Relaxed structures: amorphous Al52Zr31Ta17 oxide

A learned potential made each cell by melting and quenching, and DFT then relaxed it at 0 K.

A cell of the glass, with its volume free (Al18O64Ta6Zr11), relaxed in r2SCAN+rVV10:
99
Lattice="10.7086 0 0 0 10.7086 0 0 0 10.7086" pbc="T T T"
Zr 1.761 10.289 0.174
O 5.316 7.558 0.316
O 6.222 1.909 0.645
O 5.039 10.389 0.639
O 8.435 0.322 0.724
O 1.221 4.758 0.934
Zr 1.787 6.772 0.859
O 2.769 8.736 1.04
O 2.575 1.242 1.145
Al 6.683 0.19 1.153
Al 4.539 8.811 1.302
Al 9.091 9.365 1.332
Zr 6.828 6.615 1.404
O 7.314 8.959 1.482
O 0.143 2.593 1.65
O 6.048 4.87 1.629
O 8.981 6.115 1.633
O 0.12 10.22 1.679
Al 6.069 3.159 1.904
O 4.297 3.017 2.035
O 3.117 6.161 2.324
O 0.506 7.38 2.329
Al 10.544 1.1 2.475
Al 0.778 4.033 2.475
Al 2.888 1.893 2.774
Al 3.756 4.57 2.803
O 6.557 0.149 2.919
O 5.179 8.292 2.892
O 9.331 8.761 3.029
O 2.275 3.55 3.233
O 6.989 2.762 3.318
Al 6.862 8.945 3.304
Ta 9.428 6.781 3.429
O 7.488 7.172 3.379
O 9.182 1.184 3.525
O 10.351 4.827 3.489
O 1.257 0.838 3.567
Zr 0.8 9.073 3.597
O 2.632 8.542 3.843
O 3.882 1.014 3.878
O 4.709 5.354 4.046
Ta 7.445 1.223 4.261
Ta 3.907 7.051 4.293
O 0.035 7.558 4.796
O 7.419 9.818 4.817
Al 9.968 4.288 5.141
O 8.918 5.875 5.14
Al 0.763 1.013 5.291
O 2.561 6.316 5.328
O 10.473 10.205 5.3
O 0.493 2.762 5.399
O 5.157 7.784 5.624
Zr 4.031 1.222 5.743
O 6.044 1.738 5.703
O 8.398 0.99 6.102
O 3.301 3.044 6.181
O 8.845 3.45 6.164
O 0.46 5.139 6.211
Al 1.072 6.939 6.175
Ta 8.8 9.878 6.3
O 2.075 0.599 6.425
O 7.89 8.122 6.555
Al 8.908 6.703 6.702
O 1.933 8.374 6.706
O 4.542 10.17 6.681
Ta 1.685 3.739 6.801
Ta 5.853 8.676 7.151
O 10.412 7.29 7.434
Zr 6.735 1.741 7.628
Zr 2.708 9.715 7.748
O 7.047 10.206 7.682
O 2.462 5.017 7.898
O 8.447 5.604 7.941
O 9.781 9.774 7.964
Zr 9.129 3.668 8.059
O 0.616 2.983 8.212
O 7.033 3.661 8.319
O 6.252 7.164 8.308
O 4.313 8.517 8.455
O 5.079 1.65 8.638
O 8.569 1.733 8.631
Al 6.829 5.438 8.772
Al 10.528 8.134 9.024
O 5.103 5.256 9.221
Al 3.432 4.839 9.316
O 1.314 9.067 9.306
Al 4.731 7.075 9.443
O 3.02 0.29 9.501
Zr 9.343 0.213 9.601
O 2.956 3.288 10.018
O 3.088 6.439 10.021
O 0.337 1.051 10.129
O 9.857 4.116 10.059
O 0.064 6.734 10.167
O 7.661 5.951 10.304
O 9.48 8.936 10.337
Zr 0.883 3.056 10.376
Zr 4.289 1.597 10.489
Al 9.403 5.731 10.65

A cell of the glass, with its volume free (Al18O64Ta6Zr11), relaxed in r2SCAN+rVV10:
99
Lattice="10.5974 0 0 0 10.5974 0 0 0 10.5974" pbc="T T T"
O 7.591 0.585 0.525
Al 9.393 7.347 0.63
O 8.442 8.807 0.559
O 5.492 2.486 0.694
O 5.555 9.113 0.832
O 5.277 5.379 0.883
Zr 3.402 1.796 1.046
Al 7.08 2.091 1.261
O 7.901 3.64 1.313
O 1.674 2.891 1.392
Al 7.115 9.612 1.354
Al 0.465 1.511 1.623
O 8.672 6.033 1.625
O 0.183 7.716 1.63
Al 0.817 9.449 1.586
O 9.981 10.592 1.642
Ta 9.769 4.352 1.732
Zr 4.393 7.374 1.663
O 2.527 8.429 1.912
O 1.873 0.408 1.954
Zr 6.784 5.196 2.123
O 0.732 5.265 2.424
O 9.98 2.576 2.531
O 3.884 3.348 2.53
O 6.362 7.08 2.54
Al 2.275 4.167 2.569
O 2.994 5.96 2.561
O 4.314 0.855 2.752
O 6.978 1.802 3
Ta 1.372 7.104 3.108
O 7.127 9.74 3.071
O 4.685 8.668 3.358
O 0.818 9.193 3.485
Zr 3.059 9.835 3.533
Ta 5.107 2.352 3.713
O 6.115 4.206 3.802
O 1.58 3.291 3.975
O 9.241 4.458 3.999
Zr 6.598 8.162 4.346
O 9.829 0.654 4.354
O 10.53 6.866 4.411
Zr 7.752 0.561 4.516
O 2.549 7.808 4.528
Zr 10.218 2.659 4.676
Al 10.207 9.528 4.757
O 5.201 6.614 5.043
O 8.46 9.178 5.045
O 5.795 1.026 5.058
O 3.948 2.762 5.109
O 7.711 6.32 5.052
Al 6.27 5.253 5.23
O 2.985 0.038 5.323
Ta 9.549 5.677 5.544
O 2.765 5.34 5.631
Al 3.557 6.866 5.595
O 8.331 2.256 5.726
Ta 2.326 3.547 5.841
O 0.33 4.357 5.959
O 5.806 9.128 6.012
O 1.041 1.916 6.073
O 0.479 9.538 6.283
Al 1.659 0.312 6.595
O 6.148 4.344 6.667
Zr 4.823 0.302 6.832
O 10.251 6.819 7.034
O 3.92 7.417 7.236
O 8.831 4.662 7.329
O 3.151 3.212 7.465
Al 5.574 8.113 7.465
Zr 7.515 2.852 7.602
O 6.055 1.539 7.693
O 3.049 0.198 7.767
O 6.561 6.847 7.992
Al 5.872 5.29 8.145
Zr 10.55 8.515 8.118
O 0.765 0.489 8.297
O 5.304 9.526 8.473
O 0.89 3.495 8.627
Zr 10.357 5.257 8.603
O 1.936 8.479 8.583
O 8.896 1.816 8.714
O 9.015 9.639 8.718
Al 0.054 2.016 8.787
O 1.81 5.76 8.775
Al 3.073 7.001 8.777
Al 2.655 4.146 8.851
O 4.257 5.277 8.921
O 6.526 4.018 9.21
Al 2.046 10.189 9.206
O 9.901 7.021 9.584
Al 4.583 9.373 10.038
O 3.432 3.275 10.183
O 3.889 7.717 10.209
Ta 9.334 0.024 10.293
Al 5.068 4 10.275
O 0.577 9.608 10.33
O 3.362 0.033 10.355
O 10.547 1.59 10.508
O 10.099 4.503 10.549

A cell of the glass, with its volume free (Al18O64Ta6Zr11), relaxed in r2SCAN+rVV10:
99
Lattice="10.4635 0 0 0 10.4635 0 0 0 10.4635" pbc="T T T"
O 6.854 3.44 0.144
O 4.541 6.06 0.12
Ta 1.751 10.41 0.121
O 1.517 8.574 0.199
O 8.495 1.01 0.303
O 0.471 1.74 0.269
Al 6.824 1.663 0.469
O 7.143 5.968 0.498
Al 0.702 3.491 0.675
Al 3.19 4.571 0.653
O 10.171 6.679 0.805
Al 4.575 9.726 0.963
O 6.122 0.156 1.245
Al 5.868 7.076 1.273
Al 7.653 9.542 1.343
O 0.213 10.053 1.431
O 3.127 0.366 1.48
O 2.389 3.111 1.565
Zr 8.276 4.237 1.568
Al 0.418 8.188 1.587
O 2.834 5.699 1.944
O 7.482 2.439 2.134
O 10.054 3.386 2.133
O 4.475 8.432 2.235
Zr 9.722 1.267 2.297
O 7.04 8.12 2.309
O 5.243 6.184 2.689
O 8.216 10.461 2.773
O 1.754 8.042 2.89
Ta 2.996 1.866 2.995
O 4.845 2.012 2.957
O 9.741 7.924 3.026
O 7.868 5.443 3.18
Ta 3.269 6.835 3.3
O 0.972 1.086 3.456
Al 5.748 8.545 3.62
Zr 6.758 1.457 3.74
Al 8.354 7.11 3.728
Al 0.529 7.465 4.247
O 8.821 1.886 4.3
O 2.77 3.143 4.298
Zr 6.014 5.211 4.275
O 5.814 10.217 4.265
O 1.742 6.134 4.368
O 3.059 0.338 4.519
O 6.864 7.499 4.688
O 4.053 5.486 4.752
O 4.342 8.131 4.774
Al 1.328 0.037 4.869
O 6.389 3.303 4.851
O 9.535 6.668 5.142
O 0.895 8.815 5.365
O 0.427 4.065 5.652
Zr 2.433 4.533 5.67
Zr 4.3 9.904 5.873
Zr 9.694 2.429 5.956
O 0.46 0.849 6.214
O 6.521 5.511 6.18
Al 10.062 5.51 6.36
Al 6.937 3.811 6.569
O 7.582 2.057 6.672
O 8.713 4.229 6.665
O 6.44 9.62 6.703
O 1.303 6.353 6.765
Zr 6.321 7.455 6.805
O 4.873 1.215 6.919
O 2.39 2.414 6.882
O 2.518 9.943 7.043
Zr 1.314 8.289 7.408
O 4.493 8.361 7.472
Al 1.649 0.966 7.64
Ta 6.64 0.775 7.66
O 3.023 4.625 7.683
O 5.749 3.651 7.921
O 7.762 7.702 8.087
O 9.814 2.435 8.233
Zr 3.842 2.672 8.237
O 8.433 0.172 8.323
O 10.287 5.38 8.271
O 5.487 6.378 8.394
Al 1.681 5.483 8.519
O 10.145 8.016 8.46
Al 9.174 4.022 8.571
Al 8.723 9.009 8.748
O 0.564 0.008 8.837
O 7.733 5.025 8.767
O 2.451 7.087 8.851
O 2.652 1.319 9.179
Ta 4.229 7.709 9.256
Al 9.695 1.138 9.438
O 6.019 1.237 9.354
Ta 5.927 4.825 9.563
Zr 8.978 6.552 9.792
O 3.616 9.475 9.896
O 4.335 3.675 10.054
O 1.719 4.587 10.083
O 9.522 4.204 10.352
O 5.659 8.338 10.459
O 8.468 8.677 10.458

A cell of the glass, with its volume free (Al18O62Ta6Zr10), relaxed in r2SCAN+rVV10:
96
Lattice="10.3067 0 0 0 10.3067 0 0 0 10.3067" pbc="T T T"
O 5.315 5.326 -0.001
O 8.221 0.557 0.125
Al 2.253 9.004 0.083
O 1.313 0.19 0.211
Al 8.476 7.647 0.158
Zr 4.937 0.738 0.429
O 9.896 6.626 0.449
O 0.745 2.853 0.671
O 8.812 3.963 0.664
Al 5.897 6.789 0.744
O 3.354 3.797 0.939
Al 5.144 3.747 1.006
O 7.484 6.555 1.348
O 1.977 7.928 1.419
O 9.124 8.683 1.496
O 6.359 9.768 1.62
O 0.701 5.019 1.808
Ta 8.232 10.3 1.846
O 5.005 2.13 2.04
Ta 9.392 2.947 2.147
O 4.923 7.441 2.055
O 3.896 10.161 2.06
O 9.906 0.94 2.344
Ta 2.122 3.741 2.291
Zr 0.46 7.114 2.276
O 7.724 1.948 2.372
O 6.025 4.462 2.439
Al 5.13 9.113 2.745
O 2.352 1.866 2.764
Al 7.425 5.705 2.879
Al 3.925 1.207 3.325
O 3.062 4.942 3.366
O 0.427 3.055 3.489
O 8.425 4.239 3.458
O 8.844 6.744 3.501
Zr 6.359 2.717 3.746
O 0.37 8.855 3.717
Zr 4.344 6.416 3.832
Zr 0.976 0.617 3.892
O 5.604 0.697 4.009
O 7.924 9.414 3.98
O 6.356 6.271 4.213
O 4.271 2.716 4.388
O 0.642 6.065 4.392
Al 9.154 8.228 4.412
O 2.884 0.214 4.531
O 4.989 8.651 4.463
O 2.856 7.456 4.648
Al 9.45 5.157 4.699
O 7.692 1.663 5.076
Al 3.356 9.041 5.384
Zr 6.715 10.047 5.45
O 6.31 3.756 5.559
Al 1.341 7.159 5.559
O 0.084 0.798 5.654
O 4.508 5.47 5.752
Al 6.462 5.501 5.82
O 9.949 3.882 5.946
O 8.25 5.791 5.869
Ta 4.232 3.574 6.059
O 9.609 8.015 6.14
O 1.731 8.75 6.282
O 2.424 3.486 6.402
Zr 8.995 2.086 6.478
O 6.649 8.422 6.799
O 4.183 9.602 6.91
O 8.249 0.055 6.984
O 4.822 1.792 6.986
Al 1.005 4.313 6.992
O 1.467 6.059 6.988
Zr 8.263 6.999 7.526
Zr 0.231 9.516 7.472
O 6.433 5.991 7.577
O 1.801 0.692 7.683
Al 3.539 0.769 7.701
O 7.584 2.309 8.021
O 4.846 3.955 7.964
Al 5.865 2.519 8.327
Zr 5.327 8.607 8.345
O 3.976 6.91 8.39
O 9.881 1.006 8.506
O 0.619 3.447 8.501
Al 2.185 6.775 8.473
Al 5.077 5.533 8.59
O 9.255 5.574 8.597
Al 7.965 0.618 8.694
O 9.018 8.449 8.83
O 6.107 0.213 8.907
O 1.515 8.346 8.883
O 3.308 1.587 9.341
Ta 1.297 1.663 9.414
O 1.763 5.534 9.6
O 6.663 7.735 9.702
O 3.946 9.343 9.825
Ta 0.042 4.853 10.017
O 5.735 2.568 10.074

A cell of the glass, with its volume free (Al18O64Ta6Zr11), relaxed in r2SCAN+rVV10:
99
Lattice="10.5153 0 0 0 10.5153 0 0 0 10.5153" pbc="T T T"
O 9.483 7.752 0.221
O 3.671 8.168 0.403
O 6.618 8.153 0.448
Al 2.258 9.342 0.386
O 8.002 5.54 0.695
O 9.807 3.629 0.796
O 5.161 5.451 0.922
Al 9.997 9.394 0.861
O 1.381 6.132 1.023
Ta 3.285 6.26 0.95
O 3.29 0.345 1.269
Al 7.613 0.883 1.496
O 6.665 3.355 1.493
O 1.022 9.228 1.588
O 8.509 9.892 1.588
O 5.997 0.2 1.727
Zr 1.137 3.662 1.651
Al 8.349 4.094 1.721
O 3.185 4.31 1.726
Ta 5.105 4.006 2.354
Zr 6.945 8.717 2.537
O 0.899 2.031 2.617
Ta 4.384 0.464 2.838
O 8.218 1.808 2.829
O 4.298 2.379 2.855
O 3.415 6.6 2.883
O 8.611 7.562 3.188
O 8.656 4.61 3.398
O 1.064 4.852 3.394
O 4.864 9.208 3.356
O 6.135 7.254 3.597
O 5.814 4.684 3.932
Al 1.026 1.067 4.046
O 2.685 0.231 4.097
O 7.756 9.755 4.111
O 5.925 1.112 4.262
Ta 2.201 6.226 4.273
O 0.949 7.601 4.267
O 10.126 0.072 4.53
Ta 7.886 1.058 4.55
Zr 7.572 6.161 4.602
Zr 9.673 8.531 4.641
Zr 10.204 4.111 4.869
Al 5.042 8.134 4.852
O 1.126 2.407 5.236
O 8.816 2.601 5.312
O 3.562 4.994 5.284
O 9.524 6.052 5.346
O 3.33 7.734 5.349
Al 3.233 10.209 5.714
Al 5.308 4.672 5.762
O 1.252 5.206 5.822
O 8 7.983 5.793
O 5.7 6.773 5.895
O 4.925 9.758 5.861
Al 5.381 1.195 6.026
O 5.64 2.968 6.18
O 7.172 4.902 6.252
O 3.546 1.318 6.401
O 7.176 1.066 6.476
Al 2.02 2.153 6.728
O 10.295 8.328 6.844
Al 2.791 5.027 6.939
O 2.192 9.494 6.918
Zr 7.689 3.112 7.043
O 9.813 4.173 7.099
Al 2.937 7.924 7.081
Zr 10.494 6.219 7.204
Al 8.391 8.435 7.436
O 4.574 5.142 7.523
O 2.04 6.554 7.553
Al 5.691 6.769 7.638
O 2.155 3.59 7.73
O 0.849 1.371 7.811
O 4.323 7.855 8.143
O 8.928 9.991 8.075
O 6.77 8.232 8.345
Zr 0.65 9.899 8.276
O 8.818 6.901 8.362
O 9.006 2.368 8.61
O 6.393 3.116 8.734
Zr 0.253 3.339 8.898
O 5.288 0.249 8.967
O 6.363 5.907 9.075
Al 8.799 0.763 9.238
O 0.242 5.413 9.195
Zr 4.953 4.462 9.49
O 2.428 10.505 9.536
Al 5.918 1.709 9.641
O 1.227 8.299 9.556
Zr 5.216 8.962 9.568
O 3.249 5.469 9.74
Ta 7.794 6.898 10.04
O 10.181 0.124 10.109
Al 0.455 6.842 10.24
O 7.456 1.136 10.297
O 4.424 2.471 10.252
Al 2.93 1.47 10.374
O 1.657 2.689 10.352

A cell of the glass, with its volume free (Al18O64Ta6Zr11), relaxed in r2SCAN+rVV10:
99
Lattice="10.6779 0 0 0 10.6779 0 0 0 10.6779" pbc="T T T"
Al 0.581 0.731 0.235
O 9.238 5.892 0.172
O 1.023 2.617 0.334
Ta 10.181 3.92 0.348
Zr 9.152 8.07 0.335
O 5.692 0.757 0.543
O 3.655 2.715 0.536
O 3.165 5.507 0.474
Al 5.391 2.494 0.572
Ta 7.252 5.393 0.713
O 2.244 8.349 0.81
O 8.915 2.699 0.971
O 6.408 3.753 1.319
O 5.443 9.18 1.329
O 7.555 7.218 1.535
Zr 2.484 4 1.57
O 0.594 4.832 1.567
O 0.536 0.613 2.029
O 10.288 7.672 1.997
Al 5.254 0.147 2.214
Ta 1.463 7.906 2.413
Al 6.277 8.177 2.547
O 8.209 4.914 2.571
O 8.124 0.692 2.728
O 3.641 0.801 2.714
Zr 7.715 2.876 2.767
O 5.78 1.932 2.857
O 3.988 4.05 3.031
Al 1.959 0.763 3.125
Al 9.859 0.893 3.052
O 5.374 6.868 3.203
O 1.823 2.722 3.303
O 2.391 6.538 3.256
O 1.875 9.5 3.325
O 9.763 2.579 3.427
Al 4.128 2.348 3.507
O 6.013 9.885 3.546
O 7.939 8.35 3.646
Zr 9.031 6.498 3.658
Ta 7.806 10.13 4.233
Al 0.407 3.374 4.283
O 10.593 5.123 4.299
Zr 4.163 5.769 4.262
O 9.796 10.364 4.339
O 0.17 7.697 4.47
O 1.788 0.808 4.889
O 7.514 2.834 4.894
O 7.951 6.312 5.225
O 4.327 2.096 5.273
O 5.577 4.673 5.337
Zr 1.199 9.536 5.344
O 2.456 5.029 5.443
Al 5.858 2.98 5.624
Ta 1.064 6.222 5.565
O 7.253 0.034 5.886
O 10.442 2.902 5.903
O 4.522 7.007 5.906
Al 8.697 3.058 6.236
O 1.988 7.817 6.217
Al 3.061 1.154 6.29
O 3.18 10.032 6.273
Zr 6.381 6.303 6.553
O 0.237 10.49 6.823
O 0.022 5.925 7.05
Al 0.088 1.599 7.225
O 1.805 2.036 7.24
O 6.331 2.494 7.23
O 8.114 4.38 7.254
O 8.937 1.696 7.394
O 5.946 8.32 7.374
Zr 3.833 8.432 7.363
Al 7.873 0.329 7.486
O 8.713 9.512 7.841
O 3.893 1.22 8.055
O 5.568 5.117 8.091
O 7.775 6.818 8.076
Al 6.777 3.859 8.442
Al 7.379 8.486 8.372
Al 5.519 1.509 8.451
Zr 9.382 5.684 8.538
O 3.375 6.834 8.593
Zr 0.026 9.544 8.647
O 6.587 0.166 8.708
O 1.943 9.047 8.654
O 3.046 3.962 8.892
O 0.326 1.063 9.076
Zr 2.392 2.103 9.209
O 10.495 4.081 9.187
O 10.042 7.649 9.255
O 4.435 9.302 9.446
Ta 4.068 5.425 9.476
O 5.778 2.833 9.569
O 7.811 4.476 9.752
O 7.37 8.802 10.112
Al 2.834 9.372 10.155
Al 5.883 9.826 10.358
O 2.301 0.331 10.548
O 5.7 5.966 10.583
O 10.207 9.886 10.669
